Relaxed surfaces of UIr2Si2 (I4/mmm)

Miller indices refer to the conventional cell with roughly a = 4.1 Å, c = 9.9 Å. A slab's termination, or an adsorbate's site, needn't be the most stable one. Unless it was free, the lattice is the bulk crystal's, which may come from another functional.

A (103) slab (12 Ir, 12 Si and 6 U atoms), relaxed in RPBE:
30
Lattice="4.0685 0 0 0 15.8482 0 0 0 21.9079" pbc="T T F"
Si 2.034 5.421 7.892
Si 0 13.345 7.892
Ir 2.034 7.908 8.342
Ir 0 15.832 8.342
Si 2.034 1.108 8.51
U 0 3.285 8.483
Si 0 9.032 8.51
U 2.034 11.209 8.483
Ir 0 6.152 8.925
Ir 2.034 14.076 8.925
Ir 2.034 4.747 10.33
Ir 0 12.671 10.33
Si 2.034 2.321 10.618
Si 0 10.245 10.618
U 0 0 10.954
U 2.034 7.924 10.954
Si 0 5.603 11.29
Si 2.034 13.527 11.29
Ir 0 3.177 11.578
Ir 2.034 11.101 11.578
Ir 2.034 1.772 12.983
Ir 0 9.696 12.983
U 2.034 4.639 13.425
Si 0 6.816 13.398
U 0 12.563 13.425
Si 2.034 14.74 13.398
Ir 0 0.016 13.565
Ir 2.034 7.94 13.565
Si 0 2.503 14.016
Si 2.034 10.427 14.016

A (103) slab with N added as an adsorbate (24 Ir, 1 N, 24 Si and 12 U atoms, net moment 0.9 μB), relaxed in RPBE with the first 32 atoms held:
61
Lattice="8.1369 0 0 0 15.8482 0 0 0 21.9079" pbc="T T F"
Si 2.034 5.421 6.642
Si 6.103 5.421 6.642
Si 0 13.345 6.642
Si 4.068 13.345 6.642
Ir 2.034 7.908 7.092
Ir 6.103 7.908 7.092
Ir 0 15.832 7.092
Ir 4.068 15.832 7.092
U 0 3.285 7.233
U 4.068 3.285 7.233
U 2.034 11.209 7.233
U 6.103 11.209 7.233
Si 2.034 1.108 7.26
Si 6.103 1.108 7.26
Si 0 9.032 7.26
Si 4.068 9.032 7.26
Ir 0 6.152 7.675
Ir 4.068 6.152 7.675
Ir 2.034 14.076 7.675
Ir 6.103 14.076 7.675
Ir 2.034 4.747 9.08
Ir 6.103 4.747 9.08
Ir 0 12.671 9.08
Ir 4.068 12.671 9.08
Si 2.034 2.321 9.368
Si 6.103 2.321 9.368
Si 0 10.245 9.368
Si 4.068 10.245 9.368
U 0 0 9.704
U 4.068 0 9.704
U 2.034 7.924 9.704
U 6.103 7.924 9.704
Si 0 5.603 10.041
Si 4.068 5.603 10.041
Si 2.034 13.52 10.03
Si 6.103 13.5 10.065
Ir 0.004 3.176 10.328
Ir 4.064 3.176 10.328
Ir 2.034 11.088 10.259
Ir 6.103 11.088 10.316
Ir 2.034 1.738 11.712
Ir 6.103 1.799 11.749
Ir 4.07 9.707 11.735
Ir 8.135 9.707 11.735
Si 2.034 14.969 11.934
Si 4.081 6.831 12.14
Si 8.125 6.831 12.14
U 6.103 4.631 12.176
U 2.034 4.671 12.179
Si 6.103 14.628 12.233
Ir 4.126 0.011 12.344
Ir 8.079 0.011 12.344
Ir 6.103 7.961 12.311
U 0.143 12.583 12.324
U 3.926 12.583 12.324
Ir 2.034 7.903 12.364
Si 2.034 10.354 12.675
Si 6.103 10.491 12.74
Si 0.024 2.507 12.763
Si 4.044 2.507 12.763
N 2.034 12.032 13.345

A (103) slab with O added as an adsorbate (24 Ir, 1 O, 24 Si and 12 U atoms, net moment 3.8 μB), relaxed in RPBE with the first 32 atoms held:
61
Lattice="8.1369 0 0 0 15.8482 0 0 0 21.9079" pbc="T T F"
Si 2.034 5.421 6.642
Si 6.103 5.421 6.642
Si 0 13.345 6.642
Si 4.068 13.345 6.642
Ir 2.034 7.908 7.092
Ir 6.103 7.908 7.092
Ir 0 15.832 7.092
Ir 4.068 15.832 7.092
U 0 3.285 7.233
U 4.068 3.285 7.233
U 2.034 11.209 7.233
U 6.103 11.209 7.233
Si 2.034 1.108 7.26
Si 6.103 1.108 7.26
Si 0 9.032 7.26
Si 4.068 9.032 7.26
Ir 0 6.152 7.675
Ir 4.068 6.152 7.675
Ir 2.034 14.076 7.675
Ir 6.103 14.076 7.675
Ir 2.034 4.747 9.08
Ir 6.103 4.747 9.08
Ir 0 12.671 9.08
Ir 4.068 12.671 9.08
Si 2.034 2.321 9.368
Si 6.103 2.321 9.368
Si 0 10.245 9.368
Si 4.068 10.245 9.368
U 0 0 9.704
U 4.068 0 9.704
U 2.034 7.924 9.704
U 6.103 7.924 9.704
Si 0 5.599 10.034
Si 2.034 13.525 10.042
Si 6.103 13.526 10.04
Si 4.068 5.586 10.064
Ir 0.001 3.171 10.285
Ir 4.067 3.165 10.314
Ir 2.031 11.097 10.326
Ir 6.107 11.1 10.327
Ir 2.04 1.792 11.737
Ir 6.098 1.78 11.736
Ir 8.135 9.667 11.715
Ir 4.069 9.725 11.751
Si -0.001 6.99 11.99
Si 6.088 14.761 12.133
U 4.07 12.553 12.173
U 8.136 12.588 12.175
Si 2.05 14.735 12.152
Ir 4.063 0.036 12.315
U 1.926 4.681 12.281
U 6.21 4.68 12.27
Si 4.068 6.707 12.257
Ir 2.087 7.94 12.333
Ir 6.049 7.938 12.338
Ir 0.006 15.815 12.368
Si 8.135 2.393 12.671
Si 4.073 2.556 12.746
Si 2.011 10.434 12.764
Si 6.126 10.434 12.766
O 0 3.913 13.488

A (103) slab with O added as an adsorbate (24 Ir, 1 O, 24 Si and 12 U atoms, net moment 0.3 μB), relaxed in RPBE with the first 32 atoms held:
61
Lattice="8.1369 0 0 0 15.8482 0 0 0 21.9079" pbc="T T F"
Si 2.034 5.421 6.642
Si 6.103 5.421 6.642
Si 0 13.345 6.642
Si 4.068 13.345 6.642
Ir 2.034 7.908 7.092
Ir 6.103 7.908 7.092
Ir 0 15.832 7.092
Ir 4.068 15.832 7.092
U 0 3.285 7.233
U 4.068 3.285 7.233
U 2.034 11.209 7.233
U 6.103 11.209 7.233
Si 2.034 1.108 7.26
Si 6.103 1.108 7.26
Si 0 9.032 7.26
Si 4.068 9.032 7.26
Ir 0 6.152 7.675
Ir 4.068 6.152 7.675
Ir 2.034 14.076 7.675
Ir 6.103 14.076 7.675
Ir 2.034 4.747 9.08
Ir 6.103 4.747 9.08
Ir 0 12.671 9.08
Ir 4.068 12.671 9.08
Si 2.034 2.321 9.368
Si 6.103 2.321 9.368
Si 0 10.245 9.368
Si 4.068 10.245 9.368
U 0 0 9.704
U 4.068 0 9.704
U 2.034 7.924 9.704
U 6.103 7.924 9.704
Si 0 5.63 10.038
Si 2.036 13.523 10.039
Si 6.101 13.523 10.039
Si 4.068 5.582 10.054
Ir 0 3.195 10.335
Ir 4.068 3.172 10.329
Ir 2.032 11.1 10.324
Ir 6.105 11.1 10.324
Ir 2.048 1.732 11.711
Ir 6.089 1.732 11.711
Ir 0 9.704 11.733
Ir 4.068 9.728 11.736
Si 4.068 6.784 12.142
U 0 12.558 12.172
U 4.068 12.561 12.177
Si 2.049 14.722 12.151
Si 6.088 14.722 12.151
U 1.942 4.646 12.277
U 6.195 4.646 12.277
Si 0 6.922 12.271
Ir 2.054 7.968 12.288
Ir 6.083 7.968 12.288
Ir 0 15.794 12.312
Ir 4.068 15.846 12.33
Si 0 2.355 12.71
Si 4.068 2.519 12.738
Si 2.033 10.446 12.771
Si 6.104 10.446 12.771
O 0 5.445 13.245

A (103) slab (24 Ir, 24 Si and 12 U atoms), relaxed in RPBE with the first 32 atoms held:
60
Lattice="8.1369 0 0 0 15.8482 0 0 0 21.9079" pbc="T T F"
Si 2.034 5.421 6.642
Si 6.103 5.421 6.642
Si 0 13.345 6.642
Si 4.068 13.345 6.642
Ir 2.034 7.908 7.092
Ir 6.103 7.908 7.092
Ir 0 15.832 7.092
Ir 4.068 15.832 7.092
U 0 3.285 7.233
U 4.068 3.285 7.233
U 2.034 11.209 7.233
U 6.103 11.209 7.233
Si 2.034 1.108 7.26
Si 6.103 1.108 7.26
Si 0 9.032 7.26
Si 4.068 9.032 7.26
Ir 0 6.152 7.675
Ir 4.068 6.152 7.675
Ir 2.034 14.076 7.675
Ir 6.103 14.076 7.675
Ir 2.034 4.747 9.08
Ir 6.103 4.747 9.08
Ir 0 12.671 9.08
Ir 4.068 12.671 9.08
Si 2.034 2.321 9.368
Si 6.103 2.321 9.368
Si 0 10.245 9.368
Si 4.068 10.245 9.368
U 0 0 9.704
U 4.068 0 9.704
U 2.034 7.924 9.704
U 6.103 7.924 9.704
Si 0 5.603 10.04
Si 4.068 5.603 10.041
Si 2.034 13.527 10.041
Si 6.103 13.527 10.041
Ir 0 3.176 10.327
Ir 4.068 3.176 10.327
Ir 2.034 11.101 10.327
Ir 6.103 11.1 10.327
Ir 2.034 1.768 11.732
Ir 6.103 1.768 11.732
Ir 0 9.692 11.732
Ir 4.068 9.693 11.733
Si 0 6.816 12.147
Si 2.034 14.738 12.15
Si 6.103 14.739 12.149
U 2.034 4.638 12.175
U 6.103 4.638 12.175
Si 4.068 6.813 12.151
U 0 12.562 12.175
U 4.069 12.562 12.175
Ir 0 0.014 12.318
Ir 4.068 0.014 12.318
Ir 2.035 7.938 12.318
Ir 6.102 7.938 12.318
Si 0 2.502 12.764
Si 4.069 2.502 12.764
Si 2.034 10.426 12.764
Si 6.103 10.426 12.765
